Relaxed structures from a DFT study of the reaction (CH3)2NNH2* → N(CH3)2* + NH2* on Ir(111) precovered with 11.6 F per nm²

They can include metastable forms and reference structures, such as a clean host or a free molecule. Learned potentials proposed many of the starting structures, and made any amorphous part.

A slab (F12Ir96), relaxed in rev-vdW-DF2 with the first 64 atoms held:
108
Lattice="10.9144 0 0 -5.4572 9.4522 0 0 0 27.5" pbc="T T F"
Ir 1.364 0.788 6
Ir 4.093 0.788 6
Ir 6.822 0.788 6
Ir 9.55 0.788 6
Ir 0 3.151 6
Ir 2.729 3.151 6
Ir 5.457 3.151 6
Ir 8.186 3.151 6
Ir -1.364 5.514 6
Ir 1.364 5.514 6
Ir 4.093 5.514 6
Ir 6.822 5.514 6
Ir -2.729 7.877 6
Ir 0 7.877 6
Ir 2.729 7.877 6
Ir 5.457 7.877 6
Ir 0 0 8.228
Ir 2.729 0 8.228
Ir 5.457 0 8.228
Ir 8.186 0 8.228
Ir -1.364 2.363 8.228
Ir 1.364 2.363 8.228
Ir 4.093 2.363 8.228
Ir 6.822 2.363 8.228
Ir -2.729 4.726 8.228
Ir 0 4.726 8.228
Ir 2.729 4.726 8.228
Ir 5.457 4.726 8.228
Ir -4.093 7.089 8.228
Ir -1.364 7.089 8.228
Ir 1.364 7.089 8.228
Ir 4.093 7.089 8.228
Ir 0 1.575 10.456
Ir 2.729 1.575 10.456
Ir 5.457 1.575 10.456
Ir 8.186 1.575 10.456
Ir -1.364 3.938 10.456
Ir 1.364 3.938 10.456
Ir 4.093 3.938 10.456
Ir 6.822 3.938 10.456
Ir -2.729 6.301 10.456
Ir 0 6.301 10.456
Ir 2.729 6.301 10.456
Ir 5.457 6.301 10.456
Ir -4.093 8.665 10.456
Ir -1.364 8.665 10.456
Ir 1.364 8.665 10.456
Ir 4.093 8.665 10.456
Ir 1.364 0.788 12.684
Ir 4.093 0.788 12.684
Ir 6.822 0.788 12.684
Ir 9.55 0.788 12.684
Ir 0 3.151 12.684
Ir 2.729 3.151 12.684
Ir 5.457 3.151 12.684
Ir 8.186 3.151 12.684
Ir -1.364 5.514 12.684
Ir 1.364 5.514 12.684
Ir 4.093 5.514 12.684
Ir 6.822 5.514 12.684
Ir -2.729 7.877 12.684
Ir 0 7.877 12.684
Ir 2.729 7.877 12.684
Ir 5.457 7.877 12.684
Ir 0.025 0.014 14.919
Ir 8.172 0.013 14.918
Ir 4.099 2.334 14.928
Ir 2.715 4.706 14.883
Ir 5.48 4.709 14.883
Ir -4.064 7.098 14.919
Ir 1.346 7.097 14.917
Ir 4.098 7.09 14.853
Ir -1.359 2.362 14.954
Ir 1.369 2.36 14.952
Ir 6.826 2.363 14.953
Ir -2.719 4.724 14.953
Ir -0.002 4.723 14.952
Ir -1.359 7.087 14.961
Ir -2.719 9.448 14.962
Ir 0.003 9.449 14.961
Ir 4.099 3.985 17.041
Ir 2.79 6.297 17.039
Ir 5.41 6.306 17.043
Ir 4.102 8.607 17.038
Ir 0.002 1.553 17.099
Ir 2.746 1.591 17.108
Ir 5.457 1.593 17.106
Ir 8.197 1.551 17.097
Ir -1.36 3.936 17.101
Ir 1.411 3.958 17.099
Ir 6.784 3.964 17.096
Ir -2.751 6.3 17.102
Ir 0.038 6.299 17.1
Ir -4.121 8.64 17.103
Ir 1.415 8.634 17.099
Ir -1.353 8.661 17.113
F -0.005 1.535 18.995
F 8.207 1.537 18.994
F 2.758 1.608 19.004
F 5.455 1.605 19.002
F -1.358 3.935 18.991
F 1.475 3.994 19.006
F 6.72 3.998 19.004
F -2.765 6.299 18.998
F 0.057 6.297 18.997
F -4.172 8.609 19.01
F 1.469 8.609 19.007
F -1.349 8.658 19.001
